Relaxed structures from a DFT study of a Ge dangling bond (backed by three Ge) near the interface of HfO2 on Ge(001)

They can include metastable forms and reference structures, such as a clean host or a free molecule. Learned potentials proposed many of the starting structures, and made any amorphous part.

A periodic cell (Ge176H7Hf74O172, charge -1), relaxed in HSE06:
429
Lattice="11.3521 11.3521 0 -11.3521 11.3521 0 -0.0988 -0.4446 27.7928" pbc="T T T"
Ge -6.041 14.493 0.202
Ge -0.293 8.843 0.407
Ge -0.265 20.179 0.435
Ge 0.424 2.485 0.497
Ge -3.16 5.549 0.516
Ge -5.452 7.985 0.492
Ge 5.867 7.958 0.505
Ge 0.417 13.829 0.503
Ge -3.195 16.866 0.544
Ge 3.456 4.914 0.596
Ge 2.7 11.409 0.608
Ge -8.601 11.455 0.607
Ge 8.767 11.345 0.667
Ge -2.615 11.37 0.652
Ge 5.131 14.619 0.672
Ge 3.333 16.39 0.684
Ge -1.502 7.055 1.661
Ge -4.259 9.825 1.726
Ge 7.096 9.803 1.71
Ge -1.52 18.398 1.655
Ge -7.034 12.86 1.835
Ge 1.559 4.122 1.927
Ge 4.222 6.861 1.932
Ge 1.307 9.914 1.945
Ge 4.229 12.744 1.941
Ge 1.336 21.3 1.932
Ge -1.23 1.412 2.046
Ge -1.258 12.777 2.044
Ge -4.492 15.404 1.973
Ge 1.504 15.458 1.976
Ge 6.971 15.481 2.037
Ge 4.253 18.281 1.953
Ge -0.016 5.613 3.124
Ge -0.048 16.984 3.149
Ge -2.847 8.433 3.238
Ge 2.799 8.411 3.231
Ge 5.692 11.236 3.202
Ge -5.694 11.281 3.17
Ge -2.845 19.781 3.241
Ge 2.791 19.794 3.246
Ge -2.825 2.762 3.342
Ge -2.859 14.152 3.313
Ge -8.508 14.032 3.417
Ge -5.675 16.951 3.441
Ge -5.682 5.618 3.466
Ge -11.318 11.272 3.498
Ge 0.016 11.279 3.487
Ge 2.815 14.038 3.467
Ge 1.38 6.987 4.644
Ge 1.379 18.347 4.647
Ge -1.409 4.249 4.687
Ge 4.243 9.845 4.658
Ge -7.1 9.871 4.652
Ge -4.245 12.633 4.665
Ge 7.107 12.627 4.685
Ge -1.432 15.596 4.69
Ge -1.461 21.168 4.748
Ge -4.239 7.07 4.768
Ge 7.103 7.059 4.753
Ge -1.464 9.818 4.752
Ge -7.109 15.502 4.786
Ge 4.243 15.505 4.808
Ge -9.902 12.687 4.875
Ge 1.422 12.673 4.899
Ge 2.796 5.593 6.117
Ge -0.01 8.388 6.116
Ge -5.701 8.476 6.141
Ge 5.653 8.46 6.141
Ge -2.871 11.261 6.146
Ge -5.652 14.063 6.123
Ge 5.703 14.061 6.137
Ge 2.79 16.955 6.125
Ge -0.012 19.743 6.123
Ge -0.02 2.805 6.165
Ge -2.821 5.632 6.159
Ge -8.471 11.235 6.199
Ge 2.88 11.226 6.2
Ge 8.491 11.253 6.154
Ge -0.039 14.161 6.173
Ge -2.832 16.989 6.16
Ge -4.25 4.166 7.538
Ge -7.142 7.027 7.532
Ge 4.208 7.018 7.532
Ge -9.944 9.803 7.549
Ge -4.257 15.515 7.534
Ge -1.449 1.349 7.555
Ge 1.414 4.209 7.583
Ge -1.406 7.021 7.601
Ge 1.406 9.797 7.551
Ge -4.272 9.868 7.58
Ge 7.077 9.863 7.579
Ge -7.05 12.679 7.593
Ge -1.458 12.697 7.56
Ge 4.297 12.675 7.596
Ge 1.409 15.56 7.584
Ge -1.411 18.371 7.601
Ge -0.017 -0.107 8.943
Ge -5.714 5.585 8.926
Ge 5.637 5.581 8.928
Ge -0.019 11.243 8.941
Ge -2.837 2.783 8.992
Ge 2.852 2.768 8.971
Ge 0.004 5.601 9.02
Ge -8.555 8.402 9.001
Ge 2.799 8.396 9.001
Ge -2.826 8.472 8.997
Ge 8.524 8.471 8.999
Ge -5.661 11.261 9.027
Ge 5.692 11.258 9.027
Ge -2.844 14.137 8.994
Ge 2.848 14.12 8.971
Ge 0.001 16.954 9.021
Ge 1.408 1.318 10.32
Ge -4.285 7.014 10.309
Ge 7.065 7.012 10.312
Ge 1.406 12.667 10.321
Ge -1.381 4.161 10.424
Ge 4.235 4.206 10.427
Ge -7.126 9.829 10.379
Ge 4.226 9.826 10.378
Ge -4.237 12.703 10.412
Ge 7.117 12.703 10.409
Ge -1.383 15.513 10.424
Ge 4.235 15.558 10.423
Ge 1.372 7.025 10.474
Ge -1.398 9.875 10.468
Ge 9.952 9.876 10.467
Ge 1.371 18.378 10.473
Ge -2.821 5.671 11.722
Ge -5.719 8.374 11.75
Ge -2.821 17.024 11.724
Ge 0.037 2.67 11.814
Ge 5.632 8.374 11.754
Ge -8.558 11.267 11.752
Ge 2.795 11.264 11.751
Ge 0.035 14.022 11.813
Ge -5.68 14.103 11.805
Ge 5.673 14.103 11.801
Ge 2.75 5.569 11.882
Ge -2.774 11.367 11.873
Ge 8.576 11.367 11.873
Ge 2.75 16.921 11.877
Ge 0.003 8.46 11.962
Ge 0.002 19.814 11.963
Ge -4.08 4.091 13.087
Ge -4.302 9.903 13.059
Ge 7.048 9.903 13.063
Ge -4.079 15.443 13.09
Ge -7.152 6.978 13.234
Ge 4.199 6.978 13.241
Ge -7.196 12.719 13.162
Ge 4.158 12.717 13.158
Ge 1.327 4.132 13.3
Ge -1.459 7 13.332
Ge -9.888 9.928 13.337
Ge 1.467 9.924 13.335
Ge 1.329 15.483 13.297
Ge -1.46 18.354 13.334
Ge -1.319 1.34 13.409
Ge -1.318 12.693 13.411
Ge -5.44 5.638 14.291
Ge -5.438 16.991 14.295
Ge -5.849 11.168 14.422
Ge 5.501 11.168 14.425
Ge -0.55 5.085 14.519
Ge -3.161 8.36 14.539
Ge 8.19 8.362 14.545
Ge -0.547 16.437 14.516
Ge -2.269 3.295 14.564
Ge -8.174 8.736 14.623
Ge 3.175 8.734 14.634
Ge -2.267 14.647 14.568
Ge 2.61 2.531 14.692
O -4.568 7.208 14.69
O 6.783 7.21 14.693
Ge 2.612 13.881 14.688
Ge 0.253 0.079 14.918
Ge 0.257 11.429 14.912
O -6.982 10.006 15.209
O 4.363 10.011 15.214
O 1.467 1.333 15.518
O 1.472 12.68 15.517
H -5.032 11.823 15.55
H 6.316 11.823 15.556
H -0.107 5.338 15.948
H -0.102 16.689 15.945
O -5.478 5.186 15.996
O -5.476 16.54 16
O -7.844 14.187 16.132
O 3.512 14.184 16.128
O -2.731 3.022 16.243
O -8.751 8.435 16.22
O 2.593 8.44 16.232
O -3.357 8.803 16.242
O 7.988 8.808 16.247
O -2.725 14.379 16.25
O -0.458 10.762 16.335
O 10.886 10.769 16.343
O 3.005 5.617 16.376
O 3.008 16.963 16.364
O -2.886 5.93 16.675
O -2.885 17.287 16.677
Hf -4.773 7.103 16.846
Hf 6.575 7.106 16.849
O 0.025 7.881 17.006
O 0.035 19.232 16.999
O -6.382 8.075 17.159
O 4.968 8.082 17.157
O -7.038 11.89 17.341
O 4.318 11.893 17.349
Hf 1.821 6.884 17.433
Hf 1.828 18.235 17.421
Hf -3.888 4.169 17.461
Hf -7.332 9.805 17.547
O -9.276 10.636 17.512
O 2.076 10.637 17.531
O -3.267 11.841 17.513
O 8.088 11.832 17.523
O -5.598 14.37 17.511
O 5.756 14.367 17.509
Hf -3.891 15.524 17.464
Hf 3.955 4.375 17.57
Hf 4.021 9.811 17.553
Hf 3.961 15.727 17.56
Hf -8.945 12.642 17.734
Hf 2.409 12.644 17.733
O 0.246 5.616 17.915
O 0.252 16.969 17.913
Hf 0.244 9.682 18.046
Hf -5.152 12.445 17.97
Hf 6.207 12.449 17.983
Hf 0.251 21.032 18.042
O 2.18 3.311 18.122
O 2.189 14.664 18.12
Hf -1.531 6.686 18.175
Hf -3.187 9.806 18.159
Hf 8.163 9.802 18.173
O -5.256 10.283 18.179
O 6.09 10.286 18.196
Hf -1.526 18.032 18.169
O -5.53 5.614 18.346
O 5.817 5.619 18.349
O -3.779 7.705 18.521
O 7.562 7.711 18.528
O 0.471 1.193 18.585
Hf -1.633 1.52 18.566
O 0.476 12.554 18.584
Hf -1.635 12.883 18.557
O -1.512 19.945 18.745
O -1.512 8.597 18.765
O 2.777 5.654 18.907
O 1.84 8.303 18.903
O -1.506 10.874 18.893
O 9.84 10.866 18.93
O 2.786 17.005 18.897
O 1.865 19.657 18.882
O -0.92 3.459 18.976
O -3.053 5.245 18.962
O -3.339 14.063 18.963
O 8.01 14.055 18.96
O -0.92 14.82 18.974
O -3.059 16.604 18.965
Hf 0.88 4.253 19.3
Hf 0.885 15.604 19.295
O -7.406 9.868 19.559
O 3.933 9.861 19.568
O -8.487 12.466 19.761
O 2.865 12.467 19.764
Hf -4.595 6.436 19.923
O -5.621 12.315 19.861
O 5.726 12.316 19.873
O -7.123 15.105 19.875
O 4.234 15.105 19.878
Hf -4.599 17.791 19.927
O 0.622 10.214 20.046
O 0.663 21.566 20.024
O -3.63 10.175 20.128
O 7.705 10.173 20.143
O -1.128 6.122 20.177
O -1.134 17.479 20.175
Hf -2.305 4.032 20.469
O -5.408 8.155 20.514
O 5.944 8.16 20.53
Hf -2.307 15.391 20.469
O -1.316 1.384 20.637
Hf -5.63 10.235 20.577
Hf 5.704 10.236 20.579
O -1.31 12.733 20.624
Hf 0.979 0.837 20.672
Hf -8.938 9.1 20.739
Hf 0.979 12.194 20.67
O 1.228 2.862 20.833
Hf 2.401 9.094 20.755
O 1.224 14.216 20.833
Hf 3.384 5.425 20.862
Hf -6.937 13.433 20.908
Hf 4.412 13.438 20.914
Hf 3.386 16.783 20.852
O 1.23 5.43 21.018
Hf -1.83 10.436 21.005
Hf 9.493 10.437 21.035
O 1.232 16.783 21.007
O -3.524 5.446 21.326
O 3.329 7.349 21.348
O -3.53 16.799 21.331
O 3.333 18.704 21.34
O -6.001 5.78 21.47
O 5.348 5.782 21.472
O -0.915 3.92 21.926
Hf -0.373 6.74 21.94
O -1.822 8.604 21.907
O -0.917 15.288 21.926
Hf -0.385 18.091 21.94
O -1.836 19.945 21.915
O -3.308 3.036 22.046
O -7.184 9.554 22.023
O 4.164 9.551 22.039
O -9.34 10.835 21.998
O 2.009 10.836 21.999
O -3.307 14.39 22.046
O 0.883 8.325 22.137
O 0.879 19.672 22.112
O -5.939 11.676 22.218
O 5.416 11.671 22.237
O 10.917 11.218 22.349
Hf -6.203 7.768 22.401
Hf 5.148 7.758 22.412
O -0.441 11.238 22.36
O -2.999 11.521 22.366
O 8.349 11.523 22.396
O 3.03 4.382 22.541
O -8.145 13.101 22.483
O 3.199 13.101 22.485
O -6.024 14.504 22.499
O 5.334 14.491 22.516
O 3.033 15.737 22.529
Hf 1.008 3.889 22.633
Hf 1.005 15.25 22.626
O -4.613 9.237 22.711
Hf -1.699 1.881 22.769
Hf -4.596 4.513 22.76
O 6.741 9.215 22.751
Hf -1.706 13.232 22.771
Hf -4.602 15.864 22.766
Hf -7.713 11.228 23.302
Hf 3.632 11.233 23.306
O 0.337 2.063 23.409
O -1.818 6.456 23.354
O -4.594 6.725 23.36
O 6.748 6.694 23.381
O 0.324 13.435 23.419
O -1.818 17.792 23.371
Hf 0.608 21.22 23.441
O 0.635 5.717 23.521
Hf 0.59 9.885 23.455
O 0.654 17.087 23.513
Hf -2.977 8.215 23.639
Hf 8.376 8.195 23.66
Hf -4.567 11.166 23.741
Hf 6.775 11.143 23.769
Hf -7.5 14.553 23.987
Hf 3.848 14.571 23.982
O -6.75 7.501 24.331
O 4.596 7.505 24.341
O -8.908 9.847 24.288
O 2.423 9.882 24.317
O -1.844 3.399 24.43
O -1.032 9.083 24.436
O -1.858 14.755 24.438
O -1.014 20.406 24.432
O -6.355 10.434 24.618
O 4.988 10.44 24.634
O -2.111 12.349 24.629
O 9.358 12.323 24.639
O 1.867 3.686 24.676
O -3.991 4.604 24.702
O -4.676 12.984 24.717
O 1.867 15.055 24.664
O -4.004 15.901 24.733
O 4.859 4.745 24.772
O 6.78 12.947 24.794
O 4.866 16.093 24.785
O -3.389 9.894 24.881
O 7.989 9.892 24.897
O -8.259 12.74 24.913
O 3.106 12.765 24.922
Hf -2.008 5.389 25.058
O -11.035 11.186 25.13
O 0.271 11.232 25.13
Hf -2.008 16.73 25.09
Hf 1.123 1.711 25.25
Hf 1.129 13.086 25.25
Hf -5.272 6.319 25.281
Hf 6.063 6.308 25.303
Hf 1.448 17.085 25.448
Hf 1.438 5.725 25.462
O -3.233 7.023 25.454
O -3.244 18.359 25.461
Hf -7.679 8.873 25.573
Hf 3.655 8.865 25.575
Hf 9.744 10.609 25.597
Hf -1.656 10.651 25.588
Hf -3.174 13.804 25.645
O 2.163 7.531 25.68
Hf 8.317 13.731 25.692
O 2.19 18.872 25.697
O -0.377 5.736 26.149
O -0.36 17.098 26.142
O -0.196 2.434 26.664
O -6.111 7.823 26.655
O 5.218 7.813 26.664
O -0.132 13.84 26.673
O -2.741 4.126 26.941
O 2.548 4.989 26.947
H 0.285 8.037 26.889
O -2.727 15.499 26.941
O 2.567 16.305 26.936
H 0.309 19.37 26.916
O -2.87 11.935 26.989
O 8.529 11.92 27.004
H 5.497 13.777 27.051
O 3.375 9.946 27.249
O -7.984 9.952 27.238
O -4.639 6.08 27.619
O -1.507 9.778 27.578
O 9.868 9.756 27.59
O -9.785 12.238 27.587
O 1.567 12.228 27.605
O -4.643 17.434 27.615
